Relaxed structures: P63/mmc Tm(10-10) on P42/mnm MoO2(100)

4 cells of Tm(10-10) on 6 of MoO2(100), with [0001] along [001]; the film is strained by +3.8% and −1.5% in the plane and −0.9% along its normal. The learned potential PET-MAD placed the film on the substrate, for up to three pairs of terminations. DFT then relaxed up to 6 Å on each side of the interface, with the rest of the substrate held and the rest of the film rigid, and the same atoms of each slab alone.

The interface (Mo30O60Tm32), relaxed in r2SCAN+rVV10:
122
Lattice="5.4114 0 0 0 14.7359 0 0 0 38.4" pbc="T T F"
O 1.347 0.172 7.393
O 4.053 0.172 7.393
O 1.347 5.083 7.393
O 4.053 5.083 7.393
O 1.347 9.995 7.393
O 4.053 9.995 7.393
Mo 2.702 0.019 8.733
Mo 5.407 0.019 8.733
Mo 2.702 4.931 8.733
Mo 5.407 4.931 8.733
Mo 2.702 9.843 8.733
Mo 5.407 9.843 8.733
O 1.351 3.776 9.606
O 4.057 3.776 9.606
O 1.351 8.688 9.606
O 4.057 8.688 9.606
O 1.351 13.6 9.606
O 4.057 13.6 9.606
O 0.001 1.397 9.977
O 2.706 1.397 9.977
O 0.001 6.309 9.977
O 2.706 6.309 9.977
O 0.001 11.221 9.977
O 2.706 11.221 9.977
Mo 1.352 2.443 11.149
Mo 4.058 2.443 11.149
Mo 1.352 7.355 11.149
Mo 4.058 7.355 11.149
Mo 1.352 12.267 11.149
Mo 4.058 12.267 11.149
O 2.705 3.531 12.153
O 5.411 3.531 12.153
O 2.705 8.443 12.153
O 5.411 8.443 12.153
O 2.705 13.355 12.153
O 5.411 13.355 12.153
O 1.353 1.068 12.475
O 4.059 1.068 12.475
O 1.353 5.98 12.475
O 4.059 5.98 12.475
O 1.353 10.892 12.475
O 4.059 10.892 12.475
Mo 0 0 13.566
Mo 2.706 0 13.566
Mo 0 4.912 13.566
Mo 2.706 4.912 13.566
Mo 0 9.824 13.566
Mo 2.706 9.824 13.566
O 1.36 3.847 14.601
O 4.045 3.83 14.614
O 1.37 8.76 14.623
O 4.024 8.751 14.657
O 1.332 13.727 14.679
O 4.084 13.693 14.668
O 2.743 1.355 14.861
O 5.408 11.203 14.896
O 5.389 1.44 14.969
O 2.712 6.253 14.964
O 5.389 6.337 15.048
O 2.707 11.275 14.985
Mo 1.531 2.432 15.94
Mo 3.921 2.444 15.964
Mo 1.466 7.421 16.006
Mo 1.216 12.292 16.029
Mo 4.181 12.297 15.999
Mo 3.921 7.414 16.054
O 0.03 3.266 17
O 2.701 3.57 17.138
O 0.002 8.387 17.058
O 1.398 0.985 17.217
O 2.679 8.491 17.172
O 2.736 13.154 17.227
O 1.315 10.901 17.338
O 5.352 13.303 17.322
O 1.222 5.966 17.422
O 4.097 10.871 17.53
O 3.928 1.272 17.744
O 4.005 6.206 17.907
Mo 5.32 4.713 18.078
Mo 2.47 0.002 18.526
Mo 0.161 9.806 18.518
Mo 2.528 9.902 18.532
Mo 0.115 0.312 18.554
Mo 2.4 4.896 18.581
Tm 4.242 12.532 19.065
O 4.053 8.761 19.499
O 4.192 4.444 19.837
O 1.047 13.522 19.78
Tm 3.501 2.274 19.959
O 3.967 0.008 20.078
Tm 3.888 6.746 20.078
O 1.379 9.332 20.194
O 1.849 6.137 20.302
Tm 1.317 11.665 20.936
Tm 0.773 4.26 20.955
Tm 0.573 0.329 21.291
Tm 3.971 9.897 21.282
Tm 1.263 7.77 21.629
Tm 3.646 4.38 23.366
Tm 3.524 0.829 23.468
Tm 3.777 12.068 23.466
Tm 3.839 7.923 23.692
Tm 0.896 2.548 24.215
Tm 1.065 10.001 24.312
Tm 1.008 6.093 24.512
Tm 0.968 13.725 24.479
Tm 3.685 2.582 26.442
Tm 3.685 6.266 26.442
Tm 3.685 9.95 26.442
Tm 3.685 13.634 26.442
Tm 0.978 0.744 27.481
Tm 0.978 4.428 27.481
Tm 0.978 8.112 27.481
Tm 0.978 11.796 27.481
Tm 3.683 0.736 29.482
Tm 3.683 4.42 29.482
Tm 3.683 8.104 29.482
Tm 3.683 11.788 29.482
Tm 0.976 2.581 30.571
Tm 0.976 6.265 30.571
Tm 0.976 9.949 30.571
Tm 0.976 13.633 30.571

The strained slab of P63/mmc Tm(10-10) alone (Tm32), relaxed in r2SCAN+rVV10:
32
Lattice="5.4114 0 0 0 14.7359 0 0 0 24" pbc="T T F"
Tm 3.732 2.704 7.07
Tm 3.732 6.388 7.07
Tm 3.732 10.072 7.07
Tm 3.732 13.756 7.07
Tm 1.026 0.862 8.132
Tm 1.026 4.546 8.132
Tm 1.026 8.23 8.132
Tm 1.026 11.914 8.132
Tm 3.731 0.862 9.984
Tm 3.731 4.546 9.984
Tm 3.731 8.23 9.984
Tm 3.731 11.914 9.984
Tm 1.026 2.705 11.015
Tm 1.026 6.389 11.015
Tm 1.026 10.073 11.015
Tm 1.026 13.757 11.015
Tm 3.732 2.703 13.108
Tm 3.732 6.387 13.108
Tm 3.732 10.071 13.108
Tm 3.732 13.755 13.108
Tm 1.025 0.864 14.147
Tm 1.025 4.548 14.147
Tm 1.025 8.232 14.147
Tm 1.025 11.916 14.147
Tm 3.73 0.857 16.148
Tm 3.73 4.54 16.148
Tm 3.73 8.225 16.148
Tm 3.73 11.909 16.148
Tm 1.023 2.702 17.238
Tm 1.023 6.386 17.238
Tm 1.023 10.07 17.238
Tm 1.023 13.754 17.238
